Relaxed structures: Si0.9375Sn0.0625/Si0.5625Ge0.4375 on Si0.75Ge0.25(001)

Each layer is strained to the substrate's lattice, and an alloy is one quasirandom cell.

A superlattice of the two layers (Ge19Si75Sn2), relaxed in r2SCAN:
96
Lattice="7.7584 0 0 0 7.7584 0 0 0 33.1624" pbc="T T T"
Si 3.878 0.013 0.731
Si 3.895 3.866 0.691
Si 7.741 3.884 0.683
Si 7.757 7.754 0.723
Si 1.941 3.879 2.005
Si 5.815 3.886 2.07
Si 1.941 7.757 2.079
Si 5.815 7.751 2.083
Si 5.809 1.942 3.425
Si 1.947 1.974 3.381
Si 1.94 5.782 3.396
Si 5.815 5.815 3.45
Si 0.021 1.963 4.726
Si 3.855 1.963 4.778
Si 0.022 5.791 4.779
Si 3.853 5.792 4.787
Si 0.112 0.028 6.037
Si 3.758 0.001 6.085
Si 0.003 3.844 6.148
Si 3.876 3.875 6.193
Si 1.911 0.027 7.524
Sn 5.836 0.024 7.539
Si 5.843 3.846 7.539
Si 1.917 3.857 7.532
Si 1.824 5.819 8.831
Si 1.934 1.947 8.944
Si 5.945 5.69 8.945
Si 5.817 2.059 9.058
Si 0.034 5.792 10.349
Si 0.023 1.966 10.356
Si 3.853 1.973 10.366
Sn 3.856 5.797 10.351
Si 0.003 0.004 11.689
Si 3.882 0.121 11.794
Si 0.038 3.875 11.751
Si 3.85 3.767 11.86
Si 1.92 0.023 13.094
Si 5.844 0.026 13.094
Si 5.845 3.857 13.118
Si 1.919 3.858 13.18
Si 5.822 5.83 14.439
Si 1.912 1.914 14.508
Si 5.851 1.931 14.493
Si 1.94 5.845 14.464
Si 3.882 1.906 15.821
Si 3.889 5.852 15.807
Si 7.752 5.853 15.811
Si 0 1.907 15.869
Ge 0.02 3.891 17.202
Ge 3.863 3.885 17.188
Si 7.751 7.747 17.221
Si 3.889 7.753 17.206
Si 1.943 3.906 18.607
Ge 5.819 3.877 18.645
Si 1.942 7.731 18.552
Si 5.819 7.757 18.582
Ge 1.942 1.924 19.959
Si 5.819 1.892 19.997
Si 1.923 5.834 19.951
Si 5.837 5.863 19.975
Si 0.003 5.856 21.327
Ge 3.878 5.858 21.346
Si 3.895 1.901 21.358
Si 7.745 1.902 21.354
Ge 3.889 3.852 22.738
Ge 7.75 3.885 22.702
Si 0.021 7.752 22.728
Si 3.859 0.024 22.763
Ge 5.828 0.005 24.137
Si 1.931 7.742 24.107
Ge 1.931 3.896 24.164
Ge 5.83 3.874 24.198
Ge 1.907 1.891 25.549
Si 5.82 5.838 25.549
Si 1.938 5.865 25.518
Si 5.848 1.92 25.58
Ge 0.004 5.862 26.93
Ge 3.874 5.863 26.931
Ge 3.896 1.9 26.964
Si 7.741 1.901 26.963
Ge 0.022 3.859 28.33
Si 7.752 0.022 28.368
Ge 3.853 3.89 28.361
Si 3.883 7.751 28.397
Si 5.827 0.002 29.743
Si 1.929 7.744 29.723
Si 1.927 3.897 29.76
Ge 5.827 3.878 29.782
Ge 1.937 1.932 31.136
Si 5.819 1.902 31.147
Si 1.905 5.83 31.101
Si 5.85 5.856 31.123
Si 3.905 1.926 32.519
Si 7.731 1.926 32.522
Ge 3.877 5.833 32.478
Si 7.757 5.833 32.499
